Relaxed surfaces of Pt2GeAl (P21/c)

Miller indices refer to the conventional cell with roughly a = 7.0 Å, b = 5.7 Å, c = 7.1 Å, beta = 119.4°. A slab's termination, or an adsorbate's site, needn't be the most stable one. Unless it was free, the lattice is the bulk crystal's, which may come from another functional.

A (100) slab (8 Al, 8 Ge and 16 Pt atoms), relaxed in PBEsol:
32
Lattice="5.5528 0 0 0 7.1978 0 0 0 25.7335" pbc="T T F"
Ge 4.568 0.599 7.238
Ge 3.762 4.198 7.238
Pt 0.095 2.729 8.011
Pt 2.682 6.328 8.011
Pt 2.824 2.133 8.255
Pt 5.505 5.731 8.255
Al 1.023 0.64 9.182
Al 1.753 4.239 9.182
Al 4.508 2.677 10.177
Al 3.821 6.276 10.177
Pt 2.753 1.172 11.146
Pt 0.023 4.771 11.146
Pt 5.504 0.609 11.452
Pt 2.825 4.208 11.452
Ge 1.012 2.708 12.3
Ge 1.764 6.307 12.3
Ge 3.788 0.891 13.434
Ge 4.541 4.49 13.434
Pt 2.727 2.99 14.282
Pt 0.049 6.589 14.282
Pt 5.53 2.427 14.588
Pt 2.799 6.026 14.588
Al 1.732 0.922 15.556
Al 1.044 4.521 15.556
Al 3.8 2.959 16.551
Al 4.529 6.558 16.551
Pt 0.048 1.466 17.478
Pt 2.729 5.065 17.478
Pt 2.871 0.87 17.723
Pt 5.458 4.469 17.723
Ge 1.791 3 18.495
Ge 0.985 6.599 18.495

A (10-1) slab (8 Al, 8 Ge and 16 Pt atoms), relaxed in PBEsol:
32
Lattice="5.5528 0 0 0 7.1727 0 0 0 25.9527" pbc="T T F"
Ge 1.032 1.774 7.255
Al 1.826 5.305 7.477
Pt 5.509 6.79 8.046
Pt 2.835 3.222 8.229
Pt 2.739 0.23 8.291
Pt 0.041 3.843 8.365
Ge 4.569 1.681 9.153
Al 3.846 5.367 9.308
Al 1.038 6.992 10.257
Ge 1.69 3.503 10.376
Pt 2.792 1.346 11.179
Pt 5.48 4.984 11.308
Pt 0.012 1.885 11.464
Pt 2.729 5.553 11.589
Ge 3.778 3.365 12.401
Al 4.507 7.06 12.517
Al 1.731 1.455 13.435
Ge 1.002 5.15 13.552
Pt 5.505 2.961 14.364
Pt 2.789 6.629 14.489
Pt 2.704 3.531 14.645
Pt 0.015 7.169 14.774
Ge 4.467 5.012 15.577
Al 3.814 1.522 15.696
Al 1.07 3.147 16.645
Ge 1.793 6.834 16.8
Pt 2.818 4.672 17.587
Pt 5.515 1.111 17.662
Pt 0.059 5.292 17.723
Pt 2.732 1.725 17.907
Al 4.602 3.209 18.475
Ge 3.808 6.741 18.697
